Relaxed structures from a DFT study of these cases:
- RuO4 adsorbed on a full inhibitor layer of butanoic acid (bound by nPrCOOH + OH* → C4H7O2* + H2O; 3.4 per nm²) on amorphous SiO2 with 4.1 OH per nm²
- the reaction [C4H6O2]H* + RuO4 → [C4H6O2]ORuO2(OH)* at a full inhibitor layer of butanoic acid (bound by nPrCOOH + OH* → C4H7O2* + H2O; 3.4 per nm²) on amorphous SiO2 with 4.1 OH per nm²
- the reaction O-H* + RuO4 → O-RuO3(OH)* at a full inhibitor layer of butanoic acid (bound by nPrCOOH + OH* → C4H7O2* + H2O; 3.4 per nm²) on amorphous SiO2 with 4.1 OH per nm²
- RuO4 adsorbed on a full inhibitor layer of butanoic acid (bound by nPrCOOH + OH* → C4H7O2* + H2O; 3.4 per nm²), less one molecule per cell, on amorphous SiO2 with 4.1 OH per nm²
- the reaction [C4H6O2]H* + RuO4 → [C4H6O2]ORuO2(OH)* at a full inhibitor layer of butanoic acid (bound by nPrCOOH + OH* → C4H7O2* + H2O; 3.4 per nm²), less one molecule per cell, on amorphous SiO2 with 4.1 OH per nm²
- the reaction O-H* + RuO4 → O-RuO3(OH)* at a full inhibitor layer of butanoic acid (bound by nPrCOOH + OH* → C4H7O2* + H2O; 3.4 per nm²), less one molecule per cell, on amorphous SiO2 with 4.1 OH per nm²

They can include metastable forms and reference structures, such as a clean host or a free molecule. Learned potentials proposed many of the starting structures, and made any amorphous part.

A slab (C16H36O68RuSi29), relaxed in r2SCAN+rVV10 with the first 34 atoms held:
150
Lattice="12.0481 0 0 -0.1842 12.0409 0 0 0 27.5" pbc="T T F"
H 6.495 8.504 6
H 1.397 2.37 6.221
H 5.891 4.253 6.189
H 11.44 11.547 6.235
O 0.269 11.591 6.618
O 0.771 2.226 6.933
O 8.161 3.645 7.092
H 10.633 4.226 7.212
Si 6.606 3.958 7.436
Si 6.571 8.685 7.449
Si 0.771 0.764 7.654
O 7.192 10.182 7.743
H 2.94 4.14 7.884
Si 9.444 3.98 8.027
O 5.941 2.668 8.148
O 7.549 7.546 8.092
O 5.076 8.57 8.086
O 2.237 0.405 8.21
O 6.488 5.182 8.481
O 9.145 0.083 8.704
O 11.695 0.874 8.784
O 9.067 5.368 8.81
O 3.884 10.753 8.875
O 9.703 2.679 8.951
Si 7.654 6.183 8.968
Si 7.948 10.878 9
Si 3.326 0.06 9.347
Si 10.2 1.178 9.301
Si 4.285 9.267 9.312
O 8.806 9.659 9.647
O 2.968 8.441 9.835
O 6.863 11.426 10.101
O 5.329 9.28 10.562
O 2.308 11.819 10.685
Si 3.014 4.294 9.328
O 3.02 5.892 9.454
O 4.47 1.162 9.654
Si 5.359 2.512 9.66
O 4.379 3.743 9.989
O 1.8 3.603 10.154
O 7.304 6.458 10.514
Si 2.859 7.019 10.565
O 6.534 2.612 10.777
O 10.337 1.115 10.906
Si 9.184 9.481 11.22
O 1.408 6.784 11.265
O 11.725 3.298 11.548
O 10.654 10.028 11.517
O 4.135 7.026 11.578
Si 1.296 3.311 11.668
O 9.018 7.962 11.728
Si 7.097 11.488 11.717
O 9.015 3.186 11.773
Si 10.437 2.393 11.909
Si 7.684 7.068 11.948
Si 4.985 8.386 11.92
Si 7.582 2.44 11.999
Si 1.989 0.285 12.133
O 7.942 0.865 12.069
O 8.146 10.341 12.095
O 1.953 1.922 12.215
O 0.298 11.817 12.284
O 6.418 7.925 12.522
O 1.705 4.575 12.644
Si 1.176 6.116 12.724
Si 11.387 10.657 12.812
O 5.863 11.308 12.756
O 4.01 9.223 12.896
O 8.065 5.9 12.987
O 2.748 11.575 13.214
O 11.704 6.103 13.328
O 10.713 1.884 13.41
O 0.179 9.397 13.394
O 7.007 2.806 13.466
O 1.9 7.201 13.709
O 10.325 11.324 13.866
Si 3.355 10.269 13.951
Si 1.112 8.494 14.351
Si 5.892 11.365 14.402
Si 10.206 0.776 14.455
Si 8.5 5.698 14.518
O 8.991 4.187 14.754
O 6.146 0.829 14.919
O 8.691 1.131 14.853
Si 7.288 1.979 14.862
Si 11.303 6.469 14.865
O 2.27 9.48 14.883
O 7.203 10.494 14.884
O 4.521 10.735 14.949
O 0.983 0.481 15.049
O 9.716 6.701 14.961
O 7.156 6.202 15.347
H 4.586 6.305 15.257
O 0.064 7.786 15.393
H 9.127 8.957 15.394
H 2.796 2.277 15.552
H 9.547 4.022 15.558
O 11.777 5.214 15.807
O 11.015 0.974 15.893
C 0.311 0.873 15.972
C 7.461 10.002 16.13
H 9.508 10.481 16.124
O 7.004 2.815 16.202
H 4.527 4.882 16.284
H 2.312 5.998 16.284
C 4.477 5.975 16.293
C 8.895 9.583 16.258
H 7.581 3.518 16.52
C 3.059 2.324 16.611
H 4.144 2.24 16.689
C 6.947 5.978 16.659
C 3.139 6.435 16.846
H 3.054 7.523 16.787
H 2.705 0.25 17.026
H 2.771 3.311 16.988
O 10.395 3.909 16.97
C 11.334 4.67 16.966
H 5.674 7.618 17.045
O 6.617 9.916 16.982
O 0.216 10.246 17.018
C 5.642 6.526 17.127
C 0.845 1.289 17.309
O 7.749 5.362 17.33
C 2.363 1.22 17.4
H 10.217 8.408 17.442
H 0.469 2.297 17.514
C 9.245 8.899 17.571
H 8.525 8.103 17.78
H 3.024 6.149 17.896
O 2.75 9.696 17.939
H 1.066 4.527 18.031
H 0.349 0.663 18.06
H 0.333 6.098 18.1
C 0.101 5.031 18.163
H 5.531 6.265 18.18
Ru 1.125 9.766 18.353
H 2.654 1.275 18.452
H 10.005 10.681 18.545
C 9.305 9.864 18.748
O 0.606 8.243 18.861
H 8.327 10.309 18.936
H 9.521 5.469 19.033
H 11.184 3.628 19.47
C 11.493 4.676 19.489
O 0.907 10.88 19.597
H 9.628 9.359 19.661
C 10.297 5.571 19.792
H 10.603 6.62 19.831
H 0.196 4.773 20.276
H 9.853 5.317 20.756

A slab (C16H36O68RuSi29), relaxed in r2SCAN+rVV10 with the first 34 atoms held:
150
Lattice="12.0481 0 0 -0.1842 12.0409 0 0 0 27.5" pbc="T T F"
H 6.495 8.504 6
H 1.397 2.37 6.221
H 5.891 4.253 6.189
H 11.44 11.547 6.235
O 0.269 11.591 6.618
O 0.771 2.226 6.933
O 8.161 3.645 7.092
H 10.633 4.226 7.212
Si 6.606 3.958 7.436
Si 6.571 8.685 7.449
Si 0.771 0.764 7.654
O 7.192 10.182 7.743
H 2.94 4.14 7.884
Si 9.444 3.98 8.027
O 5.941 2.668 8.148
O 7.549 7.546 8.092
O 5.076 8.57 8.086
O 2.237 0.405 8.21
O 6.488 5.182 8.481
O 9.145 0.083 8.704
O 11.695 0.874 8.784
O 9.067 5.368 8.81
O 3.884 10.753 8.875
O 9.703 2.679 8.951
Si 7.654 6.183 8.968
Si 7.948 10.878 9
Si 3.326 0.06 9.347
Si 10.2 1.178 9.301
Si 4.285 9.267 9.312
O 8.806 9.659 9.647
O 2.968 8.441 9.835
O 6.863 11.426 10.101
O 5.329 9.28 10.562
O 2.308 11.819 10.685
Si 3.013 4.296 9.328
O 3.017 5.892 9.463
O 4.473 1.162 9.658
Si 5.36 2.514 9.661
O 4.38 3.745 9.99
O 1.8 3.587 10.139
O 7.298 6.459 10.514
Si 2.848 7.021 10.574
O 6.545 2.625 10.773
O 10.34 1.113 10.909
Si 9.191 9.475 11.216
O 1.405 6.774 11.28
O 10.672 10.006 11.491
O 11.734 3.294 11.555
O 4.13 7.036 11.584
Si 1.308 3.316 11.661
O 9.007 7.96 11.733
Si 7.106 11.488 11.714
O 9.036 3.181 11.796
Si 10.458 2.382 11.923
Si 7.662 7.08 11.947
Si 4.971 8.398 11.922
Si 7.592 2.45 11.993
Si 1.994 0.291 12.13
O 7.935 0.873 12.069
O 8.166 10.352 12.092
O 1.955 1.924 12.212
O 0.303 11.816 12.289
O 6.409 7.951 12.523
O 1.729 4.575 12.622
Si 1.203 6.111 12.757
Si 11.396 10.64 12.789
O 5.877 11.301 12.757
O 4.004 9.252 12.888
O 7.996 5.914 13.008
O 2.757 11.604 13.223
O 10.753 1.867 13.428
O 11.728 6.091 13.362
O 0.18 9.391 13.391
O 7.024 2.831 13.464
O 1.929 7.242 13.683
O 10.302 11.299 13.818
Si 3.354 10.289 13.954
Si 1.133 8.502 14.346
Si 10.211 0.738 14.437
Si 5.901 11.359 14.4
Si 8.487 5.794 14.527
O 8.708 1.152 14.818
Si 7.295 1.974 14.835
O 9.021 4.285 14.794
O 6.16 0.829 14.912
Si 11.278 6.525 14.867
O 9.694 6.834 14.866
O 2.273 9.501 14.882
O 7.215 10.512 14.905
O 4.527 10.747 14.95
O 0.921 0.074 15.182
O 7.167 6.246 15.428
O 0.088 7.802 15.399
H 9.298 9.187 15.423
H 9.623 4.212 15.549
O 1.572 5.021 15.542
H 4.863 7.385 15.675
O 10.974 0.777 15.921
O 11.434 5.276 15.956
H 4.316 5.756 16.044
C 0.174 0.273 16.106
C 7.435 9.888 16.097
O 7.063 2.812 16.193
C 0.611 4.728 16.208
C 8.901 9.661 16.323
H 7.557 3.625 16.363
H 9.363 10.655 16.356
C 4.607 6.709 16.494
H 2.9 1.009 16.6
C 7.046 5.951 16.74
H 2.545 7.34 16.689
O 6.544 9.567 16.838
H 11.933 2.984 17.127
H 1.926 10.702 17.102
O 7.891 5.283 17.307
C 3.448 7.283 17.296
C 0.585 3.792 17.367
C 5.829 6.515 17.39
H 1.584 3.37 17.477
H 10.295 8.592 17.524
C 0.286 12.006 17.544
O 8.082 0.399 17.574
C 2.942 0.581 17.603
O 9.549 2.763 17.623
H 8.676 7.936 17.584
C 9.239 8.873 17.579
H 3.948 0.183 17.742
H 3.683 8.288 17.655
H 6.134 7.49 17.791
H 11.603 11.244 17.845
C 1.713 11.528 17.783
H 0.223 0.848 18.145
H 5.609 5.875 18.247
H 3.221 6.656 18.163
H 2.798 1.386 18.329
Ru 8.599 1.692 18.519
H 11.155 4.862 18.509
C 0.118 4.478 18.657
H 1.771 11.124 18.798
H 0.763 5.34 18.858
C 8.974 9.638 18.871
H 9.553 10.567 18.904
H 7.92 9.899 18.961
O 7.292 2.485 19.213
H 11.541 2.66 19.66
H 9.255 9.046 19.743
O 9.563 1.068 19.754
C 0.149 3.517 19.835
H 1.158 3.133 20.008
H 11.864 4.005 20.752

A slab (C16H36O64Si29), relaxed in r2SCAN+rVV10 with the first 34 atoms held:
145
Lattice="12.0481 0 0 -0.1842 12.0409 0 0 0 30" pbc="T T F"
H 6.495 8.504 6
H 1.397 2.37 6.221
H 5.891 4.253 6.189
H 11.44 11.547 6.235
O 0.269 11.591 6.618
O 0.771 2.226 6.933
O 8.161 3.645 7.092
H 10.633 4.226 7.212
Si 6.606 3.958 7.436
Si 6.571 8.685 7.449
Si 0.771 0.764 7.654
O 7.192 10.182 7.744
H 2.94 4.14 7.884
Si 9.444 3.98 8.027
O 5.941 2.668 8.148
O 7.549 7.546 8.092
O 5.076 8.57 8.086
O 2.237 0.405 8.21
O 6.488 5.182 8.481
O 9.145 0.083 8.704
O 11.695 0.874 8.784
O 9.067 5.368 8.81
O 3.884 10.753 8.875
O 9.703 2.679 8.951
Si 7.654 6.183 8.968
Si 7.948 10.878 9.001
Si 3.326 0.06 9.346
Si 10.2 1.178 9.301
Si 4.285 9.267 9.312
O 8.806 9.659 9.647
O 2.968 8.441 9.835
O 6.863 11.426 10.101
O 5.329 9.28 10.562
O 2.308 11.819 10.685
Si 3.013 4.296 9.331
O 3.028 5.893 9.458
O 4.473 1.161 9.655
Si 5.36 2.512 9.661
O 4.378 3.74 9.991
O 1.799 3.613 10.165
O 7.3 6.46 10.512
Si 2.862 7.021 10.568
O 6.538 2.62 10.778
O 10.33 1.096 10.908
Si 9.183 9.477 11.219
O 1.409 6.795 11.261
O 11.72 3.271 11.549
O 10.661 10.01 11.501
O 4.134 7.032 11.585
Si 1.29 3.313 11.676
O 9.011 7.96 11.732
Si 7.095 11.489 11.713
O 9.029 3.175 11.782
Si 10.442 2.363 11.918
Si 7.677 7.067 11.949
Si 4.983 8.393 11.926
Si 7.586 2.444 12
Si 1.986 0.287 12.131
O 7.933 0.868 12.072
O 8.146 10.344 12.095
O 1.956 1.926 12.22
O 0.287 11.83 12.265
O 6.418 7.933 12.525
O 1.651 4.587 12.654
Si 1.138 6.134 12.715
O 5.845 11.319 12.732
Si 11.397 10.649 12.789
O 4.01 9.233 12.902
O 8.044 5.889 12.98
O 2.732 11.569 13.217
O 11.643 6.191 13.261
O 10.716 1.87 13.433
O 0.21 9.405 13.37
O 7.035 2.827 13.473
O 1.875 7.186 13.725
O 10.309 11.291 13.831
Si 3.344 10.269 13.962
Si 1.111 8.496 14.355
Si 5.873 11.38 14.375
Si 10.211 0.728 14.458
Si 8.498 5.664 14.505
O 8.696 1.107 14.83
Si 7.306 1.963 14.848
H 10.03 4.016 14.777
O 9.079 4.173 14.776
Si 11.25 6.527 14.814
O 6.133 0.849 14.889
O 9.654 6.747 14.914
O 2.274 9.466 14.897
O 7.194 10.565 14.89
O 4.51 10.764 14.95
O 0.914 0.205 15.09
H 4.611 5.677 15.152
O 7.111 5.897 15.347
O 0.02 7.819 15.38
O 11.69 5.156 15.609
H 9.472 9.405 15.572
O 10.986 0.84 15.92
C 7.414 9.633 15.855
C 0.247 0.515 16.049
H 2.744 1.843 15.985
H 2.334 5.064 15.982
H 4.654 4.208 16.113
O 7.098 2.808 16.2
C 4.476 5.285 16.163
O 6.583 8.833 16.188
C 8.815 9.726 16.387
H 7.798 3.402 16.491
H 9.044 10.785 16.55
C 3.056 5.558 16.635
H 2.842 6.631 16.633
C 6.928 5.711 16.675
C 11.65 4.755 16.926
C 2.962 1.685 17.043
H 2.412 11.6 17.028
H 4.044 1.59 17.146
C 5.511 5.926 17.094
H 5.366 7.012 17.106
O -0.039 3.645 17.191
O 7.85 5.4 17.398
C 0.733 0.537 17.464
H 10.162 6.121 17.503
H 8.71 7.887 17.482
C 2.251 0.443 17.57
H 2.64 2.577 17.586
H 2.894 5.184 17.65
C 9.045 8.912 17.65
H 10.123 8.866 17.836
H 0.34 1.437 17.94
C 11.129 5.774 17.887
H 11.799 6.642 17.852
H 0.061 11.731 17.962
H 5.413 5.559 18.116
H 2.509 0.29 18.621
H 7.252 9.506 18.71
C 8.332 9.501 18.861
H 8.653 10.53 19.041
H 10.36 4.338 19.267
C 10.965 5.247 19.302
H 11.94 4.955 19.699
H 9.303 6.524 19.826
H 8.541 8.924 19.762
C 10.299 6.28 20.2
H 10.88 7.205 20.241
H 10.193 5.907 21.219

A slab (C16H36O68RuSi29), relaxed in r2SCAN+rVV10 with the first 34 atoms held:
150
Lattice="12.0481 0 0 -0.1842 12.0409 0 0 0 27.5" pbc="T T F"
H 6.495 8.504 6
H 1.397 2.37 6.221
H 5.891 4.253 6.189
H 11.44 11.547 6.235
O 0.269 11.591 6.618
O 0.771 2.226 6.933
O 8.161 3.645 7.092
H 10.633 4.226 7.212
Si 6.606 3.958 7.436
Si 6.571 8.685 7.449
Si 0.771 0.764 7.654
O 7.192 10.182 7.743
H 2.94 4.14 7.884
Si 9.444 3.98 8.027
O 5.941 2.668 8.148
O 7.549 7.546 8.092
O 5.076 8.57 8.086
O 2.237 0.405 8.21
O 6.488 5.182 8.481
O 9.145 0.083 8.704
O 11.695 0.874 8.784
O 9.067 5.368 8.81
O 3.884 10.753 8.875
O 9.703 2.679 8.951
Si 7.654 6.183 8.968
Si 7.948 10.878 9
Si 3.326 0.06 9.347
Si 10.2 1.178 9.301
Si 4.285 9.267 9.312
O 8.806 9.659 9.647
O 2.968 8.441 9.835
O 6.863 11.426 10.101
O 5.329 9.28 10.562
O 2.308 11.819 10.685
Si 3.006 4.296 9.331
O 3.014 5.893 9.456
O 4.473 1.162 9.658
Si 5.357 2.516 9.661
O 4.374 3.744 9.988
O 1.795 3.607 10.162
O 7.312 6.443 10.525
Si 2.856 7.02 10.569
O 6.528 2.631 10.79
O 10.322 1.098 10.907
Si 9.209 9.474 11.21
O 1.41 6.79 11.272
O 10.693 9.996 11.48
O 11.723 3.266 11.558
O 4.139 7.025 11.575
Si 1.293 3.311 11.678
O 9.015 7.961 11.719
Si 7.109 11.467 11.713
O 9.026 3.174 11.791
Si 10.442 2.362 11.924
Si 4.969 8.396 11.917
Si 7.587 2.439 11.997
Si 7.669 7.09 11.954
Si 1.997 0.289 12.134
O 7.91 0.861 12.074
O 8.197 10.361 12.091
O 1.963 1.925 12.22
O 0.304 11.82 12.275
O 6.411 7.97 12.51
O 1.672 4.58 12.652
Si 1.156 6.126 12.732
Si 11.427 10.619 12.778
O 5.885 11.235 12.753
O 3.973 9.23 12.873
O 7.998 5.982 13.075
O 2.756 11.589 13.223
O 11.673 6.174 13.299
O 0.246 9.372 13.335
O 10.703 1.838 13.424
O 7.064 2.789 13.497
O 1.914 7.177 13.726
O 10.351 11.25 13.839
Si 3.337 10.265 13.951
Si 1.137 8.483 14.35
Si 10.241 0.691 14.448
Si 5.9 11.272 14.394
Si 8.387 6.007 14.641
O 8.704 1.009 14.826
Si 7.312 1.849 14.816
Si 11.262 6.544 14.84
O 6.138 0.756 14.891
O 9.699 6.931 14.888
O 2.274 9.476 14.897
O 7.201 10.434 14.924
O 4.519 10.69 14.95
O 0.94 0.227 15.107
H 4.567 5.731 15.094
O 8.779 4.547 15.186
O 7.062 6.626 15.405
O 0.069 7.826 15.392
H 8.001 3.997 15.478
O 11.659 5.218 15.706
H 9.371 9.274 15.684
O 10.997 0.844 15.916
H 2.87 1.735 15.94
H 2.413 4.833 15.956
C 0.27 0.559 16.056
O 7.212 2.829 16.1
C 4.464 5.504 16.159
C 7.427 9.896 16.165
H 4.874 4.498 16.311
H 2.576 6.525 16.444
H 9.273 10.872 16.371
C 8.891 9.852 16.479
C 2.998 5.524 16.564
C 6.744 6.37 16.708
H 4.987 7.537 16.702
H 9.12 3.616 16.773
O 6.54 9.503 16.871
C 3.067 1.622 17.007
C 11.668 4.916 17.04
C 5.284 6.519 16.971
H 4.138 1.441 17.125
H 2.356 11.574 17.112
O 0.134 3.893 17.397
C 0.752 0.667 17.466
H 2.818 2.566 17.498
O 7.58 6.009 17.502
C 2.258 0.471 17.597
O 7.198 0.743 17.564
H 2.873 5.229 17.608
H 9.971 6.054 17.575
O 9.142 3.203 17.661
H 11.498 6.888 17.763
H 0.424 1.636 17.852
C 11.003 5.922 17.928
H 10.282 9.091 17.9
C 9.21 9.31 17.863
H 5.126 6.38 18.041
H 8.688 8.361 18.011
H 0.014 11.952 18.037
Ru 7.539 2.31 18.073
O 6.148 3.175 18.418
H 2.495 0.362 18.659
H 9.393 11.229 18.857
C 8.848 10.287 18.974
H 7.779 10.509 18.962
C 11.013 5.544 19.4
H 10.559 4.557 19.509
O 8.262 2.071 19.576
H -0.001 5.446 19.742
H 9.225 6.655 19.91
H 9.092 9.88 19.957
C 10.262 6.568 20.24
H 10.72 7.558 20.16
H 10.26 6.287 21.294

A slab (C16H36O68RuSi29), relaxed in r2SCAN+rVV10 with the first 34 atoms held:
150
Lattice="12.0481 0 0 -0.1842 12.0409 0 0 0 27.5" pbc="T T F"
H 6.495 8.504 6
H 1.397 2.37 6.221
H 5.891 4.253 6.189
H 11.44 11.547 6.235
O 0.269 11.591 6.618
O 0.771 2.226 6.933
O 8.161 3.645 7.092
H 10.633 4.226 7.212
Si 6.606 3.958 7.436
Si 6.571 8.685 7.449
Si 0.771 0.764 7.654
O 7.192 10.182 7.743
H 2.94 4.14 7.884
Si 9.444 3.98 8.027
O 5.941 2.668 8.148
O 7.549 7.546 8.092
O 5.076 8.57 8.086
O 2.237 0.405 8.21
O 6.488 5.182 8.481
O 9.145 0.083 8.704
O 11.695 0.874 8.784
O 9.067 5.368 8.81
O 3.884 10.753 8.875
O 9.703 2.679 8.951
Si 7.654 6.183 8.968
Si 7.948 10.878 9
Si 3.326 0.06 9.347
Si 10.2 1.178 9.301
Si 4.285 9.267 9.312
O 8.806 9.659 9.647
O 2.968 8.441 9.835
O 6.863 11.426 10.101
O 5.329 9.28 10.562
O 2.308 11.819 10.685
Si 3.005 4.296 9.331
O 3.011 5.892 9.457
O 4.473 1.162 9.657
Si 5.357 2.516 9.662
O 4.374 3.744 9.988
O 1.795 3.604 10.161
O 7.312 6.443 10.525
Si 2.855 7.02 10.57
O 6.527 2.632 10.792
O 10.321 1.097 10.907
Si 9.21 9.473 11.21
O 1.41 6.792 11.274
O 10.694 9.994 11.479
O 11.722 3.264 11.557
O 4.14 7.024 11.574
Si 1.292 3.31 11.677
O 9.015 7.96 11.719
Si 7.109 11.465 11.713
O 9.026 3.173 11.791
Si 10.442 2.36 11.924
Si 4.968 8.396 11.917
Si 7.587 2.439 11.998
Si 7.667 7.091 11.954
Si 1.996 0.289 12.134
O 7.908 0.86 12.076
O 8.198 10.361 12.091
O 1.963 1.925 12.22
O 0.302 11.82 12.272
O 6.411 7.972 12.509
O 1.67 4.579 12.651
Si 1.154 6.125 12.733
Si 11.429 10.617 12.777
O 5.886 11.229 12.753
O 3.97 9.229 12.872
O 7.994 5.982 13.076
O 2.754 11.587 13.222
O 11.671 6.174 13.299
O 0.251 9.371 13.33
O 10.703 1.835 13.424
O 7.068 2.789 13.5
O 1.914 7.174 13.729
O 10.354 11.247 13.84
Si 3.335 10.264 13.951
Si 1.137 8.482 14.35
Si 10.244 0.687 14.449
Si 5.899 11.269 14.394
Si 8.378 6.018 14.643
O 8.706 1.004 14.826
Si 7.315 1.846 14.817
Si 11.259 6.546 14.84
O 6.139 0.755 14.886
O 9.696 6.933 14.885
O 2.274 9.474 14.898
O 7.196 10.426 14.928
O 4.517 10.689 14.948
O 0.944 0.22 15.105
H 4.539 5.795 15.088
O 8.758 4.56 15.201
O 7.056 6.658 15.397
O 0.065 7.829 15.39
H 7.983 4.006 15.494
O 11.655 5.222 15.708
H 9.326 9.203 15.72
O 11.003 0.842 15.915
H 2.89 1.728 15.933
H 2.4 4.882 15.967
C 0.276 0.555 16.054
O 7.215 2.82 16.105
C 4.45 5.563 16.153
C 7.413 9.927 16.188
H 4.867 4.559 16.296
H 9.299 10.833 16.33
H 2.559 6.571 16.472
C 8.877 9.836 16.49
C 2.99 5.571 16.575
C 6.734 6.419 16.703
H 4.982 7.598 16.686
H 9.118 3.62 16.773
O 6.517 9.6 16.916
C 3.076 1.623 17.004
C 11.663 4.919 17.042
C 5.273 6.58 16.961
H 4.146 1.449 17.134
H 2.37 11.573 17.113
O 0.14 3.903 17.4
C 0.761 0.666 17.463
O 7.216 0.721 17.544
H 2.817 2.568 17.486
O 7.565 6.063 17.503
C 2.268 0.471 17.594
H 2.879 5.265 17.618
H 9.951 6.039 17.569
O 9.15 3.203 17.66
H 0.434 1.635 17.848
H 11.467 6.887 17.772
C 10.98 5.915 17.929
H 10.256 9.095 17.933
C 9.191 9.348 17.895
H 5.112 6.448 18.031
H 0.023 11.953 18.036
Ru 7.564 2.281 18.071
H 8.641 8.425 18.092
O 6.181 3.144 18.449
H 2.503 0.366 18.657
H 9.438 11.31 18.787
C 8.875 10.388 18.964
H 7.811 10.633 18.964
C 10.983 5.531 19.399
H 10.534 4.54 19.5
O 8.312 2.015 19.557
H -0.033 5.438 19.747
H 9.182 6.62 19.909
H 9.134 10.026 19.96
C 10.221 6.546 20.239
H 10.667 7.541 20.159
H 10.221 6.266 21.293

A slab (C16H36O64Si29), relaxed in r2SCAN+rVV10 with the first 34 atoms held:
145
Lattice="12.0481 0 0 -0.1842 12.0409 0 0 0 30" pbc="T T F"
H 6.495 8.504 6
H 1.397 2.37 6.221
H 5.891 4.253 6.189
H 11.44 11.547 6.235
O 0.269 11.591 6.618
O 0.771 2.226 6.933
O 8.161 3.645 7.092
H 10.633 4.226 7.212
Si 6.606 3.958 7.436
Si 6.571 8.685 7.449
Si 0.771 0.764 7.654
O 7.192 10.182 7.744
H 2.94 4.14 7.884
Si 9.444 3.98 8.027
O 5.941 2.668 8.148
O 7.549 7.546 8.092
O 5.076 8.57 8.086
O 2.237 0.405 8.21
O 6.488 5.182 8.481
O 9.145 0.083 8.704
O 11.695 0.874 8.784
O 9.067 5.368 8.81
O 3.884 10.753 8.875
O 9.703 2.679 8.951
Si 7.654 6.183 8.968
Si 7.948 10.878 9.001
Si 3.326 0.06 9.346
Si 10.2 1.178 9.301
Si 4.285 9.267 9.312
O 8.806 9.659 9.647
O 2.968 8.441 9.835
O 6.863 11.426 10.101
O 5.329 9.28 10.562
O 2.308 11.819 10.685
Si 3.016 4.295 9.33
O 3.021 5.892 9.457
O 4.468 1.164 9.655
Si 5.361 2.512 9.661
O 4.383 3.744 9.989
O 1.804 3.6 10.157
O 7.312 6.455 10.517
Si 2.861 7.02 10.567
O 6.539 2.614 10.775
O 10.333 1.105 10.905
Si 9.182 9.485 11.223
O 1.409 6.79 11.263
O 11.727 3.28 11.547
O 10.653 10.035 11.518
O 4.134 7.031 11.582
Si 1.297 3.309 11.67
O 9.017 7.965 11.735
Si 7.09 11.494 11.714
O 9.025 3.184 11.765
Si 10.439 2.379 11.91
Si 4.988 8.389 11.922
Si 7.587 2.447 11.998
Si 7.69 7.063 11.954
Si 1.984 0.282 12.131
O 7.934 0.87 12.08
O 8.134 10.343 12.091
O 1.958 1.921 12.221
O 0.285 11.842 12.31
O 6.419 7.917 12.524
O 1.688 4.578 12.644
Si 1.161 6.121 12.718
O 5.835 11.324 12.728
Si 11.382 10.66 12.821
O 4.017 9.233 12.897
O 8.072 5.888 12.989
O 2.73 11.574 13.226
O 11.679 6.129 13.295
O 10.707 1.863 13.41
O 0.201 9.403 13.368
O 7.031 2.846 13.462
O 1.885 7.189 13.719
O 10.273 11.307 13.844
Si 3.35 10.267 13.959
Si 1.111 8.5 14.35
Si 5.872 11.406 14.373
Si 10.185 0.757 14.453
Si 8.495 5.675 14.522
O 8.993 4.17 14.797
Si 11.301 6.484 14.841
O 7.165 10.488 14.824
O 6.13 0.875 14.861
O 8.682 1.143 14.869
Si 7.287 2.009 14.86
O 2.289 9.452 14.887
O 4.516 10.76 14.947
O 9.713 6.671 14.975
H 2.808 1.58 15.254
O 7.154 6.199 15.342
H 4.839 7.265 15.262
O 0.649 11.84 15.256
O 0.029 7.818 15.373
H 9.453 9.686 15.538
H 9.551 4.057 15.61
H 3.085 5.491 15.578
H 4.699 4.797 15.729
O 11.865 5.238 15.75
H 8.314 8.413 15.793
O 11.044 0.944 15.859
C 0.271 0.531 16.035
C 7.517 10.297 16.126
O 6.974 2.832 16.198
C 3.996 5.503 16.18
C 8.671 9.349 16.227
C 3.044 1.906 16.269
C 4.583 6.905 16.262
H 4.13 1.916 16.368
H 2.689 2.936 16.379
H 7.505 3.569 16.521
C 6.953 6.093 16.674
H 3.847 7.606 16.666
C 11.493 4.657 16.911
O 10.469 4.021 16.998
O 6.92 10.808 17.037
H 2.536 12.001 17.135
H 3.753 5.124 17.178
C 5.825 6.957 17.155
H 6.207 7.985 17.2
C 2.403 0.992 17.307
C 0.881 1.063 17.296
H 0.52 2.085 17.435
O 7.64 5.374 17.363
H 10.935 10.431 17.434
C 9.207 9.153 17.635
H 1.373 4.375 17.664
H 9.799 8.231 17.654
C 0.44 4.841 18.009
H 0.441 0.483 18.117
H 0.673 5.911 18.063
C 10.066 10.326 18.091
H 9.5 11.26 18.063
H 5.6 6.652 18.178
H 2.751 1.265 18.307
H 8.37 9.009 18.325
H 10.43 10.182 19.111
H 11.779 3.235 19.243
C 0.003 4.287 19.356
H 11.14 4.8 19.675
H 2.009 3.916 20.095
C 1.101 4.443 20.4
H 1.362 5.495 20.545
H 0.79 4.041 21.364
